Relaxed structures: Pm-3m ScF3(110) on R-3m Ba3V2O8(01-12)

2 cells of ScF3(110) on 1 of Ba3V2O8(01-12), with [1-10] along [2-1-10]; the film is strained by +0.9% and −2.9% in the plane and −0.3% along its normal. The learned potential PET-MAD placed the film on the substrate, for up to three pairs of terminations. DFT then relaxed up to 6 Å on each side of the interface, with the rest of the substrate held and the rest of the film rigid, and the same atoms of each slab alone.

The interface (12 Ba, 42 F, 32 O, 14 Sc and 8 V atoms), relaxed in r2SCAN+rVV10:
108
Lattice="5.7508 0 0 0 7.8337 0 0 0 51.2" pbc="T T F"
O 5.738 6.183 6.752
Ba 2.868 5.485 7.321
O 5.718 1.034 7.561
V 5.741 7.279 8.044
O 1.462 3.849 8.853
O 4.288 3.852 8.857
O 1.448 7.022 8.991
O 4.303 7.007 9.012
Ba 2.883 1.533 9.083
V 0 3.64 9.73
O 0.001 2.114 10.488
Ba 2.877 5.387 10.838
O 0 4.824 10.977
O 2.874 0.279 11.409
Ba 0.001 7.557 11.566
O 2.877 3.012 11.906
V 2.875 1.482 12.631
O 1.476 5.928 13.325
O 4.274 5.928 13.325
Ba 0 3.612 13.468
O 1.476 1.297 13.61
O 4.274 1.297 13.61
V 2.875 5.742 14.304
O 2.875 4.199 15.026
Ba 0 7.494 15.317
O 2.875 6.955 15.52
O 0 2.38 15.926
Ba 2.875 1.841 16.129
O 0 5.136 16.42
V 0 3.593 17.142
O 1.399 0.205 17.836
O 4.352 0.205 17.836
Ba 2.875 5.723 17.979
O 1.399 3.407 18.121
O 4.352 3.407 18.121
V 0 0.019 18.815
O 0.009 6.353 19.619
Ba 2.852 1.81 19.786
O 0.011 1.276 19.987
O 2.832 4.471 20.475
Ba 5.732 3.946 20.932
O 2.994 7.254 20.868
V 2.85 5.737 21.628
Ba 5.56 7.757 22.203
O 4.152 2.209 22.308
O 1.546 1.994 22.526
O 1.383 5.644 22.54
O 4.187 5.524 22.624
V 2.938 2.002 23.437
O 3.301 0.48 24.295
O 2.996 3.298 24.619
F 0.105 3.555 24.674
F 0.286 7.832 24.823
Ba 1.626 5.589 25.042
F 4.336 5.768 25.616
Sc 4.391 0.002 25.9
Sc 4.423 3.682 25.932
F 4.504 1.833 26.714
F 2.744 7.437 27.105
F 0.176 4.226 27.286
F 2.899 4.154 27.28
F 0.01 7.342 27.408
F 1.525 1.866 28.474
Sc 1.522 3.849 28.726
Sc 1.493 7.713 28.701
F 1.595 5.787 29.024
F 0.08 3.829 30.122
F 2.955 3.829 30.122
F 0.08 7.746 30.122
F 2.955 7.746 30.122
F 4.393 1.87 31.543
Sc 4.393 3.829 31.543
F 4.393 5.787 31.543
Sc 4.393 7.746 31.543
F 0.08 3.829 32.965
F 2.955 3.829 32.965
F 0.08 7.746 32.965
F 2.955 7.746 32.965
F 1.517 1.87 34.387
Sc 1.517 3.829 34.387
F 1.517 5.787 34.387
Sc 1.517 7.746 34.387
F 0.08 3.829 35.808
F 2.955 3.829 35.808
F 0.08 7.746 35.808
F 2.955 7.746 35.808
F 4.393 1.87 37.23
Sc 4.393 3.829 37.23
F 4.393 5.787 37.23
Sc 4.393 7.746 37.23
F 0.08 3.829 38.651
F 2.955 3.829 38.651
F 0.08 7.746 38.651
F 2.955 7.746 38.651
F 1.477 1.87 40.035
F 1.477 5.787 40.035
Sc 1.526 3.828 40.066
Sc 1.526 7.745 40.066
F 0.026 3.833 41.455
F 0.026 7.749 41.455
F 2.828 3.832 41.563
F 2.828 7.748 41.563
Sc 4.439 3.832 42.889
Sc 4.439 7.749 42.889
F 4.008 1.874 43.016
F 4.008 5.791 43.016
F 5.433 3.835 44.428
F 5.433 7.752 44.428

The strained slab of Pm-3m ScF3(110) alone (42 F and 14 Sc atoms), relaxed in r2SCAN+rVV10:
56
Lattice="5.7508 0 0 0 7.8337 0 0 0 33.6" pbc="T T F"
F 4.342 3.845 6.698
F 4.356 7.709 6.698
Sc 4.366 3.818 8.512
Sc 4.367 7.729 8.512
F 3.938 1.857 8.723
F 4.807 5.774 8.759
F 0.18 0.245 9.714
F 0.182 3.465 9.711
F 2.801 4.153 9.712
F 2.8 7.39 9.71
F 1.781 1.853 11.226
Sc 1.49 3.81 11.19
F 1.208 5.769 11.222
Sc 1.49 7.729 11.19
F 0.053 3.81 12.602
F 2.929 3.81 12.602
F 0.053 7.727 12.602
F 2.929 7.727 12.602
F 4.367 1.852 14.024
Sc 4.367 3.81 14.024
F 4.367 5.769 14.024
Sc 4.367 7.727 14.024
F 0.053 3.81 15.445
F 2.929 3.81 15.445
F 0.053 7.727 15.445
F 2.929 7.727 15.445
F 1.491 1.852 16.867
Sc 1.491 3.81 16.867
F 1.491 5.769 16.867
Sc 1.491 7.727 16.867
F 0.053 3.81 18.289
F 2.929 3.81 18.289
F 0.053 7.727 18.289
F 2.929 7.727 18.289
F 4.367 1.852 19.71
Sc 4.367 3.81 19.71
F 4.367 5.769 19.71
Sc 4.367 7.727 19.71
F 0.053 3.81 21.132
F 2.929 3.81 21.132
F 0.053 7.727 21.132
F 2.929 7.727 21.132
F 1.451 1.851 22.516
Sc 1.5 3.809 22.547
F 1.451 5.768 22.516
Sc 1.5 7.726 22.547
F 0 3.814 23.936
F 0 7.731 23.936
F 2.802 3.813 24.044
F 2.802 7.73 24.044
Sc 4.413 3.814 25.369
Sc 4.413 7.731 25.369
F 3.982 1.855 25.496
F 3.982 5.772 25.496
F 5.407 3.817 26.908
F 5.407 7.733 26.908
